Relaxed structures: Fm-3m ScN(100) on P42/nmc ZrO2(001)

5 cells of ScN(100) on 4 of ZrO2(001), with [031] along [100]; the film is strained by +1.0% and +1.0% in the plane and −0.2% along its normal. The learned potential PET-MAD placed the film on the substrate, for up to three pairs of terminations. DFT then relaxed up to 6 Å on each side of the interface, with the rest of the substrate held and the rest of the film rigid, and the same atoms of each slab alone.

The interface (50 N, 56 O, 50 Sc and 28 Zr atoms), relaxed in r2SCAN+rVV10:
184
Lattice="7.1917 0 0 0 7.1917 0 0 0 53.76" pbc="T T F"
O 1.779 0.008 7.145
O 5.375 0.008 7.145
O 1.779 3.603 7.145
O 5.375 3.603 7.145
Zr 1.781 1.804 8.093
Zr 5.377 1.804 8.093
Zr 1.781 5.4 8.093
Zr 5.377 5.4 8.093
O 3.58 1.808 9.03
O 7.176 1.808 9.03
O 3.58 5.404 9.03
O 7.176 5.404 9.03
O 1.781 0.009 9.762
O 5.377 0.009 9.762
O 1.781 3.605 9.762
O 5.377 3.605 9.762
Zr 3.577 0.001 10.732
Zr 7.173 0.001 10.732
Zr 3.577 3.597 10.732
Zr 7.173 3.597 10.732
O 3.589 1.799 11.738
O 7.185 1.799 11.738
O 3.589 5.395 11.738
O 7.185 5.395 11.738
O 1.796 0 12.342
O 5.392 0 12.342
O 1.796 3.596 12.342
O 5.392 3.596 12.342
Zr 1.798 1.798 13.352
Zr 5.394 1.798 13.352
Zr 1.798 5.394 13.352
Zr 5.394 5.394 13.352
O 0 1.798 14.393
O 3.596 1.798 14.393
O 0 5.394 14.393
O 3.596 5.394 14.393
O 1.798 0 14.911
O 5.394 0 14.911
O 1.798 3.596 14.911
O 5.394 3.596 14.911
Zr 0 0 15.952
Zr 3.596 0 15.952
Zr 0 3.596 15.952
Zr 3.596 3.596 15.952
O 0 1.798 16.993
O 3.596 1.798 16.993
O 0 5.394 16.993
O 3.596 5.394 16.993
O 1.798 0 17.512
O 5.394 0 17.512
O 1.798 3.596 17.512
O 5.394 3.596 17.512
Zr 1.798 1.798 18.553
Zr 5.394 1.798 18.553
Zr 1.798 5.394 18.553
Zr 5.394 5.394 18.553
O 3.581 2.023 19.515
O 0.008 1.702 19.62
O 3.62 5.307 19.602
O 7.175 5.528 19.69
O 5.488 3.596 19.972
O 1.912 0.037 20.052
O 5.234 0.146 20.078
O 1.736 3.615 20.205
Zr 0 0.074 21.043
Zr 3.718 3.55 21.018
Zr 7.135 3.455 21.175
Zr 3.53 7.102 21.314
O 0.124 1.788 22.211
O 3.465 1.791 22.187
O 3.219 5.246 22.206
O 5.584 6.657 22.418
O 5.295 3.605 22.482
O 1.457 6.983 22.587
O 0.475 4.593 22.751
Zr 5.868 5.209 23.661
Zr 2.085 5.357 23.975
Zr 0.807 1.15 24.125
Zr 4.023 2.314 24.222
O 1.868 3.016 24.387
O 2.912 0.372 24.493
O 5.931 1.697 24.525
O 4.134 4.489 24.558
O 0.246 6.26 24.621
N 0.859 1.086 26.501
N 3.816 2.386 26.475
Sc 1.562 3.197 26.534
N 2.257 5.321 26.486
Sc 3.069 0.241 26.552
Sc 5.938 1.714 26.603
N 6.611 3.938 26.628
Sc 4.485 4.625 26.628
Sc 0.095 6.023 26.653
N 5.173 6.697 26.688
N 3.011 0.29 28.799
Sc 0.888 1.013 28.794
N 5.906 1.73 28.818
Sc 3.742 2.438 28.794
N 1.604 3.165 28.774
Sc 6.62 3.872 28.812
N 4.437 4.577 28.821
Sc 2.297 5.318 28.803
N 0.167 6.059 28.838
Sc 5.177 6.766 28.823
Sc 3.024 0.288 31.035
N 0.871 1.018 31.03
Sc 5.905 1.725 31.036
N 3.742 2.438 31.026
Sc 1.589 3.161 31.034
N 6.625 3.884 31.036
Sc 4.459 4.599 31.035
N 2.305 5.319 31.028
Sc 0.149 6.041 31.035
N 5.179 6.756 31.047
N 3.025 0.287 33.259
Sc 0.868 1.006 33.259
N 5.902 1.725 33.259
Sc 3.744 2.445 33.259
N 1.587 3.164 33.259
Sc 6.621 3.883 33.259
N 4.464 4.602 33.259
Sc 2.306 5.321 33.259
N 0.149 6.04 33.259
Sc 5.183 6.76 33.259
Sc 3.025 0.287 35.507
N 0.868 1.006 35.507
Sc 5.902 1.725 35.507
N 3.744 2.445 35.507
Sc 1.587 3.164 35.507
N 6.621 3.883 35.507
Sc 4.464 4.602 35.507
N 2.306 5.321 35.507
Sc 0.149 6.04 35.507
N 5.183 6.76 35.507
N 3.025 0.287 37.754
Sc 0.868 1.006 37.754
N 5.902 1.725 37.754
Sc 3.744 2.445 37.754
N 1.587 3.164 37.754
Sc 6.621 3.883 37.754
N 4.464 4.602 37.754
Sc 2.306 5.321 37.754
N 0.149 6.04 37.754
Sc 5.183 6.76 37.754
Sc 3.025 0.287 40.002
N 0.868 1.006 40.002
Sc 5.902 1.725 40.002
N 3.744 2.445 40.002
Sc 1.587 3.164 40.002
N 6.621 3.883 40.002
Sc 4.464 4.602 40.002
N 2.306 5.321 40.002
Sc 0.149 6.04 40.002
N 5.183 6.76 40.002
N 3.025 0.287 42.249
Sc 0.868 1.006 42.249
N 5.902 1.725 42.249
Sc 3.744 2.445 42.249
N 1.587 3.164 42.249
Sc 6.621 3.883 42.249
N 4.464 4.602 42.249
Sc 2.306 5.321 42.249
N 0.149 6.04 42.249
Sc 5.183 6.76 42.249
Sc 3.027 0.286 44.461
N 0.868 1.006 44.477
Sc 5.904 1.724 44.461
N 3.744 2.444 44.477
Sc 1.589 3.163 44.461
N 6.621 3.882 44.477
Sc 4.465 4.601 44.461
N 2.306 5.321 44.477
Sc 0.15 6.039 44.461
N 5.183 6.759 44.477
N 3.025 0.286 46.65
Sc 0.868 1.004 46.621
N 5.902 1.724 46.65
Sc 3.745 2.442 46.621
N 1.587 3.163 46.65
Sc 6.621 3.88 46.621
N 4.464 4.601 46.65
Sc 2.306 5.319 46.621
N 0.149 6.039 46.65
Sc 5.183 6.757 46.621

The strained slab of Fm-3m ScN(100) alone (50 N and 50 Sc atoms), relaxed in r2SCAN+rVV10:
100
Lattice="7.1917 0 0 0 7.1917 0 0 0 33.6" pbc="T T F"
Sc 3.027 0.291 6.784
N 0.87 1.011 6.775
Sc 5.904 1.729 6.784
N 3.746 2.45 6.775
Sc 1.589 3.168 6.784
N 6.623 3.888 6.775
Sc 4.466 4.606 6.784
N 2.308 5.326 6.775
Sc 0.151 6.044 6.784
N 5.185 6.765 6.775
N 3.027 0.292 8.943
Sc 0.87 1.01 8.95
N 5.904 1.73 8.943
Sc 3.746 2.449 8.95
N 1.589 3.168 8.943
Sc 6.623 3.887 8.95
N 4.466 4.607 8.943
Sc 2.308 5.325 8.95
N 0.151 6.045 8.943
Sc 5.185 6.764 8.95
Sc 3.027 0.291 11.184
N 0.87 1.011 11.184
Sc 5.904 1.73 11.184
N 3.747 2.449 11.184
Sc 1.589 3.168 11.184
N 6.623 3.887 11.184
Sc 4.465 4.606 11.184
N 2.308 5.326 11.184
Sc 0.15 6.045 11.184
N 5.185 6.764 11.184
N 3.027 0.291 13.409
Sc 0.87 1.011 13.409
N 5.904 1.73 13.409
Sc 3.746 2.449 13.409
N 1.589 3.168 13.409
Sc 6.623 3.887 13.409
N 4.466 4.606 13.409
Sc 2.308 5.326 13.409
N 0.151 6.045 13.409
Sc 5.185 6.764 13.409
Sc 3.027 0.291 15.657
N 0.87 1.011 15.657
Sc 5.904 1.73 15.657
N 3.746 2.449 15.657
Sc 1.589 3.168 15.657
N 6.623 3.887 15.657
Sc 4.466 4.606 15.657
N 2.308 5.326 15.657
Sc 0.151 6.045 15.657
N 5.185 6.764 15.657
N 3.027 0.291 17.904
Sc 0.87 1.011 17.904
N 5.904 1.73 17.904
Sc 3.746 2.449 17.904
N 1.589 3.168 17.904
Sc 6.623 3.887 17.904
N 4.466 4.606 17.904
Sc 2.308 5.326 17.904
N 0.151 6.045 17.904
Sc 5.185 6.764 17.904
Sc 3.027 0.291 20.152
N 0.87 1.011 20.152
Sc 5.904 1.73 20.152
N 3.746 2.449 20.152
Sc 1.589 3.168 20.152
N 6.623 3.887 20.152
Sc 4.466 4.606 20.152
N 2.308 5.326 20.152
Sc 0.151 6.045 20.152
N 5.185 6.764 20.152
N 3.027 0.291 22.399
Sc 0.87 1.011 22.399
N 5.904 1.73 22.399
Sc 3.746 2.449 22.399
N 1.589 3.168 22.399
Sc 6.623 3.887 22.399
N 4.466 4.606 22.399
Sc 2.308 5.326 22.399
N 0.151 6.045 22.399
Sc 5.185 6.764 22.399
Sc 3.029 0.29 24.611
N 0.87 1.01 24.628
Sc 5.906 1.729 24.611
N 3.746 2.448 24.628
Sc 1.591 3.167 24.611
N 6.623 3.887 24.628
Sc 4.467 4.606 24.611
N 2.308 5.325 24.628
Sc 0.152 6.044 24.611
N 5.184 6.763 24.628
N 3.027 0.29 26.8
Sc 0.87 1.008 26.771
N 5.904 1.729 26.8
Sc 3.747 2.446 26.771
N 1.589 3.167 26.8
Sc 6.623 3.885 26.771
N 4.466 4.605 26.8
Sc 2.308 5.323 26.771
N 0.151 6.044 26.8
Sc 5.185 6.761 26.771
